Relaxed structures from a DFT study of an O vacancy holding one H in amorphous In-Ga-Zn oxide (In:Ga:Zn = 1:3:2)

They can include metastable forms and reference structures, such as a clean host or a free molecule. Learned potentials proposed many of the starting structures, and made any amorphous part.

A periodic cell (Ga36HIn12O95Zn24, charge +1), relaxed in r2SCAN:
168
Lattice="12.808 0 0 0 12.808 0 0 0 12.808" pbc="T T T"
O 0.515 2.81 0.184
Ga 1.845 7.953 0.298
O 1.575 9.794 0.28
Ga 4.836 4.732 0.362
O 10.498 1.608 0.545
O 7.577 12.53 0.517
O 9.971 4.525 0.809
O 10.323 7.827 0.765
O 4.777 9.525 0.781
In 1.66 1.003 0.852
O 7.823 2.262 0.852
Ga 8.083 10.836 0.87
O 5.1 6.404 1.183
O 12.08 10.668 1.424
O 2.794 12.051 1.377
H 5.181 0.416 1.512
In 10.937 12.45 1.526
Ga 6.815 0.931 1.637
O 5.447 3.487 1.601
O 7.925 7.05 1.636
Ga 10.064 2.932 1.789
Zn 9.627 6.148 1.811
Ga 0.516 3.592 1.952
O 2.431 7.719 2.032
O 2.156 2.652 2.124
O 9.474 10.911 2.098
O 0.185 0.259 2.237
Zn 1.021 11.199 2.152
In 10.862 9.204 2.292
O 7.048 10.302 2.302
Ga 6.408 6.684 2.517
Ga 5.364 9.584 2.596
Ga 4.085 12.438 2.612
O 0.752 5.221 2.691
O 11.722 3.04 2.789
O 12.394 7.978 2.895
In 3.93 3.092 3.023
Zn 7.018 3.495 3.053
Zn 2.48 6.027 3.097
O 10.261 0.683 3.225
O 8.918 3.001 3.293
Ga 1.317 8.456 3.308
O 6.983 0.908 3.44
O 5.717 8.042 3.503
O 4.523 10.944 3.504
O 3.954 5.052 3.729
O 10.063 5.883 3.662
Ga 8.298 10.446 3.731
O 3.825 1.02 3.77
O 6.92 5.438 3.839
O 1.395 10.202 3.75
O 9.57 9.104 3.927
In 12.211 1.109 4.035
Ga 8.71 1.085 4.137
In 12.258 6.264 4.125
O 5.577 3.085 4.444
Zn 10.583 3.781 4.487
O 1.607 7.171 4.62
Ga 8.551 5.781 4.795
O 1.129 1.965 4.912
O 8.724 11.967 4.911
O 12.133 11.972 4.975
Zn 5.545 1.258 5.1
Ga 5.227 4.884 5.123
O 7.095 9.989 5.15
Ga 2.6 1.03 5.275
Ga 0.82 11.007 5.337
O 12.035 4.791 5.535
O 4.19 8.869 5.542
O 2.359 12.029 5.512
O 11.291 2.205 5.632
O 11.46 7.672 5.628
Zn 6.111 8.358 5.557
Ga 9.801 8.432 5.602
In 4.128 10.861 5.7
O 9.218 4.443 5.838
O 8.401 1.612 5.921
O 8.335 7.305 5.873
Zn 10.517 11.626 5.902
O 5.668 12.355 6.024
Zn 0.309 3.298 6.113
Ga 7.305 11.531 6.135
In 2.922 7.405 6.279
O 6.531 4.709 6.449
O 3.906 1.474 6.484
O 4.222 5.789 6.467
Zn 7.801 3.335 6.702
O 0.632 9.87 6.745
O 9.932 9.933 6.688
Ga 10.044 1.668 6.844
Ga 12.583 8.233 6.914
Zn 10.643 4.873 7.176
O 1.832 3.715 7.255
O 1.091 7.033 7.393
O 10.514 0.041 7.521
O 6.366 7.893 7.5
Ga 4.041 0.218 7.835
O 3.772 11.218 7.847
Ga 8.05 7.086 7.89
O 7.686 11.303 7.921
O 9.861 6.448 7.983
O 9.682 2.956 8.104
In 5.412 5.061 8.148
Zn 0.975 5.236 8.089
O 12.126 4.21 8.25
O 3.357 8.3 8.184
Ga 9.124 10.217 8.31
Ga 2.469 2.765 8.636
O 11.861 8.659 8.569
O 6.967 3.038 8.672
O 2.587 0.927 8.795
Ga 5.051 7.97 8.783
Zn 0.202 10.278 8.757
O 5.348 0.586 9.102
O 4.164 3.489 9.069
O 7.282 5.843 9.054
O 8.836 8.559 9.078
Ga 10.509 7.605 9.234
Zn 1.735 7.786 9.237
Ga 11.079 12.727 9.273
Ga 3.396 10.184 9.364
O 12.791 12.055 9.371
Zn 7.112 12.384 9.422
Ga 8.575 2.578 9.487
Ga 5.54 2.388 9.595
O 10.013 11.163 9.648
Ga 12.12 3.179 9.722
O 4.84 6.359 9.737
O 1.687 9.611 9.8
O 1.54 5.96 9.913
O 5.004 9.411 9.911
O 8.509 0.809 10.04
O 1.174 2.838 10.073
O 11.35 1.538 10.209
In 1.588 0.142 10.448
Zn 3.283 5.92 10.836
Ga 6.9 6.156 10.824
O 11.13 6.878 10.775
O 3.26 11.495 10.924
Zn 12.805 5.747 11.048
Zn 6.455 9.773 11.128
O 6.375 11.656 11.074
O 8.796 3.25 11.195
O 11.545 4.246 11.15
In 4.759 0.158 11.275
O 5.826 1.962 11.358
Ga 9.972 10.563 11.392
O 8.64 6.149 11.57
O 11.539 9.631 11.553
O 6.448 7.831 11.737
Zn 2.15 3.159 11.778
Ga 9.829 4.737 11.759
O 6.076 4.814 11.79
O 2.913 1.27 11.877
O 3.279 7.582 11.982
In 8.847 0.973 12.101
Zn 11.985 1.673 12.098
Zn 7.027 3.257 12.248
Ga 11.568 7.92 12.226
O 8.425 9.768 12.17
O 0.388 12.753 12.187
O 3.232 4.619 12.304
Zn 0.067 10.796 12.348
O 10.155 12.1 12.327
O 0.358 7.074 12.516
Zn 8.377 7.752 12.708
Zn 3.267 10.603 12.739
Ga 4.891 7.833 12.798

A periodic cell (Ga36HIn12O95Zn24, charge +1), relaxed in HSE06:
168
Lattice="12.808 0 0 0 12.808 0 0 0 12.808" pbc="T T T"
O 0.513 2.798 0.195
Ga 1.842 7.954 0.303
O 1.579 9.793 0.282
Ga 4.845 4.741 0.36
O 7.563 12.502 0.524
O 10.491 1.598 0.554
O 7.791 2.23 0.82
O 9.973 4.516 0.818
O 10.328 7.832 0.778
O 4.783 9.52 0.782
In 1.651 0.997 0.852
Ga 8.1 10.826 0.883
O 5.114 6.406 1.188
O 12.076 10.665 1.442
O 2.791 12.06 1.379
H 5.169 0.425 1.499
In 10.937 12.442 1.543
Ga 6.811 0.91 1.635
O 5.444 3.496 1.595
O 7.925 7.039 1.642
Ga 10.087 2.928 1.795
Zn 9.628 6.142 1.818
Ga 0.521 3.579 1.962
O 2.406 7.706 2.035
O 2.162 2.643 2.116
O 9.483 10.902 2.109
O 0.178 0.259 2.235
Zn 1.021 11.203 2.157
In 10.868 9.199 2.3
O 7.068 10.279 2.309
Ga 6.412 6.685 2.527
Ga 5.376 9.587 2.593
Ga 4.082 12.436 2.608
O 0.736 5.207 2.706
O 11.73 3.026 2.792
O 12.38 7.969 2.921
In 3.936 3.085 3
Zn 7.016 3.491 3.059
Zn 2.462 6.018 3.112
O 10.267 0.674 3.232
O 8.92 2.989 3.277
Ga 1.304 8.444 3.31
O 6.993 0.91 3.431
O 5.715 8.045 3.499
O 4.535 10.949 3.492
O 3.933 5.023 3.73
O 10.059 5.866 3.671
O 1.378 10.19 3.745
Ga 8.31 10.435 3.739
O 3.819 1.02 3.757
O 6.919 5.44 3.852
O 9.591 9.108 3.936
In 12.21 1.104 4.035
Ga 8.713 1.082 4.133
In 12.248 6.256 4.133
O 5.566 3.076 4.425
Zn 10.572 3.773 4.502
O 1.61 7.175 4.625
Ga 8.554 5.779 4.806
O 1.126 1.95 4.903
O 8.726 11.962 4.907
O 12.143 11.979 4.976
Zn 5.535 1.248 5.087
Ga 5.21 4.867 5.116
O 7.122 9.977 5.161
Ga 2.596 1.019 5.257
Ga 0.821 11.005 5.325
O 12.029 4.788 5.534
O 4.184 8.899 5.539
O 2.362 12.02 5.488
O 11.295 2.2 5.627
O 11.458 7.658 5.642
Zn 6.097 8.373 5.558
Ga 9.807 8.434 5.609
In 4.133 10.881 5.696
O 8.421 1.612 5.913
O 9.202 4.439 5.852
O 8.354 7.298 5.884
Zn 10.524 11.629 5.899
O 5.682 12.338 5.995
Zn 0.323 3.302 6.093
Ga 7.316 11.525 6.131
In 2.929 7.428 6.266
O 4.229 5.826 6.437
O 3.894 1.446 6.471
O 6.477 4.651 6.462
Zn 7.8 3.326 6.734
O 0.621 9.874 6.73
O 9.943 9.937 6.689
Ga 10.053 1.667 6.84
Ga 12.591 8.232 6.906
Zn 10.635 4.873 7.19
O 1.822 3.719 7.261
O 1.108 7.045 7.377
O 10.534 0.046 7.521
O 6.364 7.893 7.496
Ga 4.008 0.231 7.848
O 3.758 11.236 7.838
Ga 8.047 7.101 7.901
O 7.708 11.321 7.916
O 9.843 6.443 8.007
O 9.701 2.93 8.118
In 5.378 5.091 8.132
Zn 0.97 5.248 8.091
O 3.366 8.333 8.162
O 12.12 4.235 8.27
Ga 9.143 10.237 8.308
Ga 2.461 2.786 8.648
O 11.869 8.657 8.556
O 7.006 3.012 8.679
Zn 0.22 10.281 8.735
O 2.577 0.949 8.821
Ga 5.048 7.973 8.776
O 4.178 3.487 9.023
O 5.341 0.591 9.082
O 7.244 5.873 9.06
O 8.849 8.578 9.063
Ga 10.513 7.616 9.224
Zn 1.748 7.797 9.212
Ga 3.404 10.183 9.341
Ga 11.113 12.734 9.264
O 0.007 12.057 9.365
Zn 7.109 12.391 9.421
Ga 8.601 2.556 9.504
Ga 5.547 2.391 9.555
Ga 12.131 3.199 9.735
O 4.784 6.364 9.696
O 10.031 11.178 9.653
O 1.701 9.622 9.784
O 1.528 5.988 9.912
O 5.008 9.414 9.895
O 8.502 0.805 10.085
O 1.185 2.9 10.077
O 11.382 1.542 10.201
In 1.601 0.113 10.459
Zn 3.265 5.926 10.845
Ga 6.93 6.154 10.841
O 11.131 6.912 10.769
O 3.269 11.501 10.919
Zn 12.792 5.777 11.044
Zn 6.445 9.781 11.125
O 6.349 11.666 11.064
In 4.75 0.172 11.248
O 8.796 3.253 11.198
O 11.54 4.265 11.152
O 5.78 1.978 11.324
Ga 9.969 10.575 11.395
O 8.658 6.148 11.581
O 11.525 9.641 11.572
O 6.444 7.826 11.733
Zn 2.154 3.149 11.797
Ga 9.829 4.721 11.774
O 6.087 4.828 11.796
O 2.898 1.254 11.881
O 3.282 7.579 12.003
In 8.838 0.954 12.132
Zn 11.982 1.653 12.105
Zn 7.009 3.236 12.213
Ga 11.558 7.93 12.23
O 8.427 9.773 12.174
O 0.393 12.745 12.185
O 3.247 4.613 12.302
Zn 0.061 10.788 12.368
O 10.143 12.092 12.358
O 0.348 7.092 12.524
Zn 8.378 7.753 12.72
Zn 3.266 10.604 12.74
Ga 4.896 7.828 12.805

A periodic cell (Ga36HIn12O95Zn24, net moment 1 μB), relaxed in r2SCAN:
168
Lattice="12.808 0 0 0 12.808 0 0 0 12.808" pbc="T T T"
Zn 8.396 7.676 0.034
O 0.47 2.851 0.207
Ga 1.824 8.039 0.29
O 1.566 9.886 0.262
O 7.272 12.411 0.326
Ga 4.818 4.781 0.376
O 10.499 1.561 0.492
O 4.752 9.537 0.822
In 1.57 1.024 0.884
O 7.801 2.13 0.869
O 9.997 4.411 0.855
O 10.362 7.713 0.865
Ga 8.11 10.861 0.87
O 5.077 6.454 1.188
O 12.05 10.641 1.417
O 2.744 12.1 1.419
In 10.931 12.43 1.493
H 5.085 0.508 1.618
Ga 6.751 0.806 1.624
O 5.436 3.532 1.613
O 7.919 6.878 1.702
Ga 10.074 2.794 1.852
Zn 9.656 6.029 1.851
Ga 0.49 3.638 1.971
O 2.386 7.76 2.027
Zn 1.008 11.167 2.098
O 2.115 2.676 2.154
O 9.463 10.961 2.16
O 0.134 0.246 2.252
In 10.824 9.194 2.304
O 7.044 10.366 2.325
Ga 6.361 6.686 2.557
Ga 5.375 9.627 2.614
O 0.729 5.268 2.704
Ga 4.009 12.468 2.68
O 11.731 3.045 2.819
In 3.903 3.11 3.03
O 12.376 8.028 2.977
O 10.213 0.83 3.095
Zn 6.982 3.504 3.059
Zn 2.468 6.069 3.102
O 8.864 3.038 3.304
Ga 1.309 8.493 3.333
O 6.969 0.875 3.418
O 5.729 8.082 3.522
O 4.49 10.964 3.528
O 3.93 5.071 3.738
O 10.054 5.864 3.719
O 1.389 10.245 3.747
Ga 8.312 10.466 3.727
O 3.766 1.059 3.836
O 6.858 5.461 3.918
In 12.179 1.124 4.044
O 9.557 9.1 3.961
Ga 8.685 1.111 4.117
In 12.248 6.304 4.165
O 5.55 3.096 4.446
Zn 10.553 3.84 4.488
O 1.629 7.213 4.638
Ga 8.52 5.809 4.834
O 8.769 12.013 4.849
O 1.087 1.949 4.995
O 12.072 11.978 4.952
Zn 5.504 1.295 5.127
Ga 5.219 4.912 5.138
O 7.11 10.029 5.145
Ga 0.778 11.039 5.327
Ga 2.577 1.047 5.368
O 2.327 12.041 5.544
O 11.231 2.252 5.582
O 12.036 4.816 5.552
Zn 6.149 8.404 5.605
O 4.227 8.905 5.586
O 11.419 7.672 5.686
Ga 9.773 8.487 5.669
In 4.112 10.897 5.727
O 8.366 1.621 5.912
O 9.178 4.461 5.868
O 8.306 7.332 5.913
Ga 7.319 11.623 6.037
Zn 10.498 11.602 5.979
O 5.653 12.385 5.983
Zn 0.297 3.328 6.153
In 2.948 7.458 6.308
O 6.479 4.673 6.496
O 4.228 5.837 6.478
O 3.906 1.466 6.566
Zn 7.775 3.333 6.734
O 0.59 9.897 6.733
Ga 10.016 1.709 6.821
O 9.897 9.943 6.79
Ga 12.601 8.241 6.913
Zn 10.632 4.883 7.184
O 1.872 3.735 7.265
O 1.133 7.05 7.378
O 10.599 0.126 7.468
O 6.366 7.935 7.57
O 7.82 11.538 7.751
Ga 4.086 0.218 7.936
Ga 8.051 7.106 7.94
O 3.79 11.232 7.871
O 9.851 6.424 8.021
O 9.684 2.982 8.109
Zn 1.007 5.258 8.094
O 12.156 4.203 8.202
In 5.384 5.071 8.187
O 3.355 8.395 8.243
Ga 9.034 10.337 8.459
O 11.972 8.577 8.622
Ga 2.509 2.798 8.661
O 6.982 2.997 8.693
Ga 5.04 8.013 8.849
Zn 0.137 10.306 8.792
O 2.692 0.987 8.91
O 4.22 3.463 9.094
O 7.26 5.849 9.097
O 8.865 8.547 9.065
O 5.426 0.481 9.224
Ga 10.525 7.623 9.228
Zn 1.676 7.842 9.247
O 0.163 12.166 9.195
Ga 11.235 12.764 9.181
Zn 7.196 12.415 9.347
Ga 3.39 10.203 9.395
Ga 8.6 2.599 9.511
O 10.408 11.123 9.521
Ga 5.57 2.324 9.626
Ga 12.155 3.215 9.704
O 4.756 6.377 9.716
O 1.655 9.658 9.83
O 1.504 6.01 9.918
O 5.059 9.485 9.987
O 8.516 0.841 10.064
O 1.2 2.938 10.071
O 11.405 1.562 10.164
O 7.977 10.829 10.242
In 1.614 0.132 10.481
O 11.088 6.897 10.795
Zn 3.237 5.977 10.86
Ga 6.964 6.097 10.885
Zn 6.808 9.502 10.865
O 3.251 11.53 10.901
O 11.555 4.264 11.137
Zn 12.769 5.822 11.056
O 8.783 3.25 11.231
Ga 9.69 10.601 11.227
O 5.831 1.985 11.404
In 4.674 0.243 11.606
O 11.33 9.676 11.594
O 8.666 6.096 11.664
O 6.44 7.747 11.72
Zn 2.1 3.225 11.812
Ga 9.854 4.684 11.82
O 6.074 4.79 11.82
O 2.803 1.339 11.947
O 3.264 7.643 11.986
In 8.782 0.944 12.115
Zn 11.973 1.716 12.061
Ga 11.483 7.972 12.234
O 0.308 12.742 12.173
Zn 7.026 3.249 12.333
O 3.208 4.673 12.33
Zn 12.767 10.761 12.303
O 8.443 9.576 12.414
O 9.876 11.985 12.426
O 0.328 7.187 12.489
Ga 4.891 7.888 12.781
Zn 3.302 10.675 12.752

A periodic cell (Ga36HIn12O95Zn24, net moment 1 μB), relaxed in HSE06:
168
Lattice="12.808 0 0 0 12.808 0 0 0 12.808" pbc="T T T"
Zn 8.393 7.682 0.045
O 0.461 2.839 0.22
Ga 1.818 8.042 0.292
O 1.562 9.887 0.265
O 7.277 12.391 0.347
Ga 4.827 4.783 0.375
O 10.487 1.554 0.507
O 7.768 2.115 0.837
O 4.753 9.528 0.828
In 1.558 1.021 0.891
O 10.003 4.418 0.857
O 10.362 7.728 0.871
Ga 8.106 10.844 0.886
O 5.09 6.45 1.193
O 12.039 10.642 1.432
O 2.74 12.111 1.422
In 10.918 12.421 1.516
H 5.074 0.51 1.603
Ga 6.744 0.798 1.62
O 5.425 3.533 1.612
O 7.918 6.884 1.713
Ga 10.091 2.809 1.848
Zn 9.655 6.036 1.855
Ga 0.491 3.626 1.981
O 2.361 7.747 2.026
O 2.116 2.67 2.149
Zn 1.004 11.169 2.097
O 0.124 0.246 2.249
O 9.462 10.945 2.163
In 10.83 9.189 2.312
O 7.051 10.346 2.34
Ga 6.365 6.686 2.567
Ga 5.376 9.625 2.617
O 0.713 5.254 2.718
Ga 4.006 12.463 2.679
O 11.733 3.033 2.82
In 3.904 3.104 3.016
O 12.363 8.017 2.997
O 10.225 0.804 3.119
Zn 6.98 3.488 3.064
Zn 2.451 6.059 3.115
O 8.87 3.022 3.283
Ga 1.296 8.48 3.333
O 6.978 0.886 3.406
O 5.721 8.078 3.52
O 4.492 10.965 3.52
O 3.911 5.045 3.743
O 10.052 5.849 3.723
O 1.369 10.231 3.738
Ga 8.319 10.454 3.736
O 3.76 1.057 3.824
O 6.86 5.459 3.926
In 12.178 1.115 4.047
O 9.578 9.105 3.969
Ga 8.689 1.104 4.113
In 12.237 6.296 4.17
O 5.538 3.086 4.431
Zn 10.548 3.829 4.499
O 1.633 7.216 4.64
Ga 8.524 5.805 4.84
O 8.763 12.004 4.846
O 1.085 1.932 4.988
O 12.083 11.981 4.957
Zn 5.492 1.284 5.118
Ga 5.211 4.895 5.13
O 7.133 10.012 5.158
Ga 0.781 11.033 5.315
Ga 2.573 1.032 5.354
O 12.034 4.814 5.55
O 2.33 12.029 5.524
O 11.242 2.248 5.582
Zn 6.132 8.414 5.607
O 4.216 8.929 5.583
O 11.422 7.665 5.694
Ga 9.781 8.488 5.675
In 4.115 10.911 5.728
O 8.389 1.623 5.901
O 9.172 4.457 5.875
O 8.33 7.322 5.92
Ga 7.326 11.61 6.037
Zn 10.501 11.609 5.976
O 5.665 12.366 5.953
Zn 0.307 3.327 6.139
In 2.957 7.468 6.294
O 6.439 4.62 6.503
O 4.244 5.865 6.452
O 3.896 1.435 6.556
O 0.588 9.895 6.717
Ga 10.027 1.708 6.817
Zn 7.784 3.328 6.76
O 9.907 9.947 6.788
Ga 12.611 8.236 6.906
Zn 10.63 4.884 7.193
O 1.862 3.735 7.273
O 1.149 7.056 7.363
O 10.621 0.133 7.468
O 6.368 7.931 7.562
O 7.837 11.546 7.746
Ga 8.054 7.117 7.945
O 3.781 11.248 7.867
Ga 4.064 0.229 7.953
O 9.843 6.421 8.038
O 9.687 2.959 8.116
Zn 1.001 5.265 8.1
O 12.15 4.216 8.219
In 5.367 5.091 8.171
O 3.367 8.412 8.217
Ga 9.052 10.351 8.457
O 11.98 8.582 8.606
Ga 2.504 2.815 8.672
O 7.008 2.989 8.704
Ga 5.039 8.011 8.834
Zn 0.179 10.309 8.756
O 2.685 1.005 8.934
O 4.232 3.461 9.049
O 8.879 8.56 9.043
O 7.233 5.878 9.102
O 5.432 0.488 9.199
Ga 10.533 7.636 9.214
Zn 1.699 7.852 9.221
O 0.182 12.163 9.2
Ga 11.263 12.769 9.175
Zn 7.204 12.416 9.343
Ga 3.409 10.209 9.384
Ga 8.614 2.588 9.525
O 10.401 11.153 9.531
Ga 5.573 2.323 9.592
Ga 12.167 3.233 9.72
O 4.714 6.381 9.678
O 1.681 9.667 9.813
O 1.498 6.036 9.917
O 5.067 9.483 9.965
O 8.492 0.849 10.11
O 1.212 2.993 10.076
O 11.435 1.566 10.16
O 7.982 10.824 10.239
In 1.626 0.106 10.491
O 11.087 6.928 10.786
Zn 3.228 5.981 10.866
Ga 6.986 6.1 10.896
Zn 6.804 9.505 10.867
O 3.271 11.538 10.904
O 11.554 4.287 11.137
Zn 12.761 5.854 11.051
O 8.788 3.264 11.229
Ga 9.681 10.617 11.231
O 5.775 2.013 11.376
In 4.653 0.277 11.623
O 11.312 9.688 11.603
O 8.679 6.103 11.67
O 6.431 7.744 11.718
Zn 2.094 3.222 11.833
Ga 9.857 4.684 11.825
O 6.085 4.809 11.83
O 2.777 1.331 11.956
O 3.265 7.639 12.005
In 8.775 0.923 12.144
Zn 11.968 1.686 12.072
Ga 11.47 7.986 12.233
O 0.315 12.737 12.169
Zn 7.018 3.235 12.286
O 3.223 4.667 12.326
Zn 12.752 10.762 12.32
O 8.431 9.582 12.415
O 9.881 11.987 12.441
O 0.314 7.21 12.495
Ga 4.892 7.88 12.793
Zn 3.299 10.672 12.758

A periodic cell (Ga36HIn12O95Zn24, charge -1), relaxed in r2SCAN:
168
Lattice="12.808 0 0 0 12.808 0 0 0 12.808" pbc="T T T"
Zn 3.398 10.786 0.14
H 4.71 11.821 0.077
O 0.447 2.849 0.196
O 1.734 9.872 0.171
Ga 4.759 4.787 0.35
Ga 1.917 8.037 0.251
O 10.423 1.636 0.577
O 7.495 12.467 0.562
O 10.356 7.829 0.803
In 1.67 1.038 0.866
O 9.972 4.53 0.859
O 4.806 9.432 0.887
Ga 8.08 10.803 0.889
O 7.588 2.155 0.995
O 5.114 6.421 1.184
O 12.17 10.703 1.498
In 10.946 12.47 1.546
O 5.362 3.546 1.558
O 7.924 7.031 1.629
O 2.723 12.152 1.593
Ga 6.478 0.733 1.702
Zn 9.639 6.169 1.85
Ga 10.112 2.946 1.852
Ga 0.506 3.626 1.951
O 2.412 7.757 2.013
O 2.134 2.706 2.121
O 9.504 10.915 2.1
O 0.132 0.351 2.26
In 10.897 9.24 2.302
O 7.092 10.233 2.339
Zn 1.045 11.354 2.335
Ga 6.411 6.673 2.53
Ga 4.331 12.584 2.488
O 0.733 5.264 2.675
Ga 5.372 9.585 2.667
O 11.742 3.075 2.841
Zn 7.021 3.283 2.927
O 12.392 7.992 2.921
In 3.921 3.093 3.024
Zn 2.484 6.045 3.057
O 10.285 0.698 3.263
O 8.963 3.032 3.327
Ga 1.317 8.479 3.304
O 7.021 0.974 3.498
O 5.737 8.019 3.548
O 4.517 10.995 3.47
O 3.936 5.063 3.723
O 10.06 5.904 3.699
Ga 8.326 10.428 3.747
O 3.815 1.059 3.797
O 1.365 10.2 3.834
O 6.914 5.435 3.856
O 9.604 9.099 3.939
In 12.214 1.143 4.086
In 12.269 6.282 4.146
Ga 8.729 1.09 4.157
O 5.6 3.103 4.401
Zn 10.582 3.797 4.528
O 1.612 7.17 4.597
Ga 8.531 5.759 4.809
O 8.746 11.953 4.91
O 1.131 1.993 4.951
O 12.122 11.997 5.01
Zn 5.55 1.261 5.063
Ga 5.289 4.886 5.073
O 7.131 9.955 5.166
Ga 2.621 1.058 5.271
Ga 0.803 11.034 5.409
O 4.16 8.893 5.512
O 2.323 12.069 5.54
O 12.039 4.812 5.554
Zn 6.072 8.364 5.572
Ga 9.8 8.425 5.615
In 4.104 10.902 5.615
O 11.304 2.233 5.695
O 11.462 7.674 5.658
O 9.221 4.449 5.876
O 8.35 7.288 5.902
Zn 10.507 11.639 5.938
O 8.442 1.602 5.957
O 5.681 12.348 5.975
Zn 0.315 3.322 6.144
Ga 7.3 11.529 6.103
In 2.932 7.375 6.237
O 4.28 5.798 6.424
O 3.932 1.476 6.494
O 6.543 4.661 6.463
Zn 7.816 3.308 6.749
O 9.957 9.923 6.708
O 0.579 9.911 6.81
Ga 10.057 1.686 6.904
Ga 12.562 8.264 6.951
Zn 10.634 4.898 7.196
O 1.849 3.786 7.254
O 1.061 7.037 7.364
O 6.357 7.904 7.509
O 10.521 0.053 7.566
Ga 3.992 0.211 7.848
O 3.768 11.204 7.772
Ga 8.033 7.087 7.898
O 7.74 11.331 7.869
O 9.85 6.453 8.03
In 5.407 5.015 8.142
Zn 0.933 5.259 8.1
O 3.341 8.232 8.125
O 9.631 2.969 8.16
O 12.107 4.192 8.243
Ga 9.133 10.225 8.321
Ga 2.45 2.796 8.625
O 11.825 8.676 8.602
O 2.503 0.964 8.717
O 6.931 3.022 8.74
Ga 5.013 7.954 8.77
Zn 0.162 10.299 8.834
O 5.342 0.547 9.08
O 4.152 3.47 9.094
O 7.275 5.833 9.056
O 8.802 8.573 9.092
Zn 1.739 7.774 9.197
Ga 10.479 7.625 9.271
Ga 3.36 10.246 9.338
Zn 7.173 12.441 9.333
Ga 11.05 12.752 9.334
O 12.76 12.079 9.431
Ga 5.492 2.323 9.632
Ga 8.54 2.588 9.568
O 4.818 6.329 9.705
O 10.019 11.151 9.677
Ga 12.106 3.206 9.753
O 1.679 9.572 9.753
O 1.497 5.973 9.913
O 4.935 9.388 9.9
O 8.555 0.814 10.086
O 1.156 2.906 10.059
O 11.344 1.574 10.24
In 1.596 0.193 10.453
O 3.203 11.608 10.666
Zn 3.259 5.927 10.807
Ga 6.897 6.11 10.832
O 11.122 6.957 10.819
O 6.587 11.552 10.909
Zn 6.509 9.703 10.992
O 11.492 4.306 11.138
Zn 12.775 5.8 11.075
O 8.709 3.225 11.301
In 4.873 12.76 11.335
O 5.825 1.842 11.366
Ga 9.987 10.596 11.438
O 8.634 6.125 11.58
O 11.579 9.707 11.638
O 6.468 7.817 11.694
Zn 2.112 3.165 11.79
Ga 9.78 4.69 11.819
O 6.033 4.782 11.784
O 2.84 1.316 11.879
O 3.332 7.554 11.971
Zn 11.939 1.647 12.142
In 8.709 0.963 12.206
O 8.498 9.723 12.222
O 0.36 12.793 12.221
O 3.162 4.659 12.292
Ga 11.597 7.982 12.263
Zn 6.856 3.179 12.384
Zn 0.158 10.841 12.422
O 10.122 12.142 12.363
O 0.401 7.155 12.509
Zn 8.402 7.738 12.71
Ga 4.931 7.846 12.795
